Relaxed crystal structures

Au4SnP10 (R3m), relaxed in r2SCAN:
{"group": "R3m", "cell": {"a": 7.433, "c": 18.408}, "sites": [["Au", "3a", 0, 0, 0], ["Au", "9b", 0.143, 0.857, 0.4637], ["Sn", "3a", 0, 0, 0.58], ["P", "3a", 0, 0, 0.1301], ["P", "9b", 0.1575, 0.8425, 0.3315], ["P", "9b", 0.1734, 0.8266, 0.8351], ["P", "9b", 0.1739, 0.8261, 0.9541]]}

Cu4SbP10 (R3m), relaxed in r2SCAN:
{"group": "R3m", "cell": {"a": 7.277, "c": 17.674}, "sites": [["Cu", "3a", 0, 0, 0], ["Cu", "9b", 0.1668, 0.8332, 0.4627], ["Sb", "3a", 0, 0, 0.564], ["P", "3a", 0, 0, 0.1271], ["P", "9b", 0.1618, 0.8382, 0.3354], ["P", "9b", 0.1692, 0.8308, 0.9584], ["P", "9b", 0.1703, 0.8297, 0.835]]}

Cu4InP10 (R3m), relaxed in r2SCAN:
{"group": "R3m", "cell": {"a": 7.285, "c": 17.74}, "sites": [["Cu", "3a", 0, 0, 0], ["Cu", "9b", 0.1711, 0.8289, 0.4598], ["In", "3a", 0, 0, 0.5719], ["P", "3a", 0, 0, 0.1272], ["P", "9b", 0.1629, 0.8371, 0.3336], ["P", "9b", 0.1705, 0.8295, 0.8354], ["P", "9b", 0.1698, 0.8302, 0.9587]]}

Cu4GaP10 (R3m), relaxed in r2SCAN:
{"group": "R3m", "cell": {"a": 7.061, "c": 17.557}, "sites": [["Cu", "3a", 0, 0, 0], ["Cu", "9b", 0.1301, 0.8699, 0.4659], ["Ga", "3a", 0, 0, 0.5858], ["P", "3a", 0, 0, 0.1257], ["P", "9b", 0.1654, 0.8346, 0.3346], ["P", "9b", 0.1639, 0.8361, 0.8313], ["P", "9b", 0.1684, 0.8316, 0.9551]]}

Au4BiP10 (R3m), relaxed in r2SCAN:
{"group": "R3m", "cell": {"a": 7.596, "c": 18.425}, "sites": [["Au", "3a", 0, 0, 0], ["Au", "9b", 0.1748, 0.8252, 0.4607], ["Bi", "3a", 0, 0, 0.5643], ["P", "3a", 0, 0, 0.1314], ["P", "9b", 0.1583, 0.8417, 0.3311], ["P", "9b", 0.1774, 0.8226, 0.839], ["P", "9b", 0.1756, 0.8244, 0.9585]]}
